Relaxed structures from a DFT study of gaseous MoCp(allyl)(CO)2; name: (allyl)dicarbonyl(cyclopentadienyl)molybdenum

They can include metastable forms and fragments. An ion may have rearranged or come apart. Learned potentials proposed many of the starting structures.

The cation of MoCp(allyl)(CO)2 (10 C, 10 H, 1 Mo and 2 O atoms, charge +1, doublet), relaxed in ωB97X-D3(BJ):
23
pbc="F F F"
Mo 0.043 -0.349 0.202
C -0.843 1.813 0.035
C -1.141 1.287 1.318
C 0.099 1.041 1.996
C 1.157 1.452 1.119
C 0.574 1.915 -0.088
H -1.574 2.095 -0.724
H -2.139 1.121 1.723
H 0.213 0.697 3.023
H 2.224 1.433 1.346
H 1.118 2.288 -0.956
C -1.28 -1.157 -1.483
C -0.142 -0.525 -2.03
C 1.151 -0.986 -1.699
H -2.268 -0.721 -1.649
H -1.269 -2.246 -1.354
H -0.253 0.456 -2.504
H 2.025 -0.418 -2.029
H 1.315 -2.063 -1.584
C 1.626 -1.385 0.954
O 2.527 -1.916 1.391
C -1.219 -1.591 1.206
O -1.945 -2.24 1.786

The anion of MoCp(allyl)(CO)2 (10 C, 10 H, 1 Mo and 2 O atoms, charge -1, doublet), relaxed in ωB97X-D3(BJ):
23
pbc="F F F"
Mo 0.697 -0.245 -0.51
C 0.941 -2.466 0.339
C 0.846 -1.59 1.464
C -0.445 -0.991 1.436
C -1.155 -1.507 0.316
C -0.289 -2.414 -0.365
H 1.81 -3.063 0.065
H 1.625 -1.408 2.204
H -0.827 -0.249 2.138
H -2.167 -1.23 0.019
H -0.527 -2.964 -1.276
C -2.064 2.177 0.743
C -1.01 2.17 -0.105
C 0.401 1.858 0.195
H -3.083 2.364 0.388
H -1.935 1.984 1.815
H -1.225 2.376 -1.164
H 1.075 2.544 -0.34
H 0.605 1.923 1.281
C 0.408 0.107 -2.379
O 0.27 0.296 -3.531
C 2.486 0.075 -1.15
O 3.562 0.25 -1.583
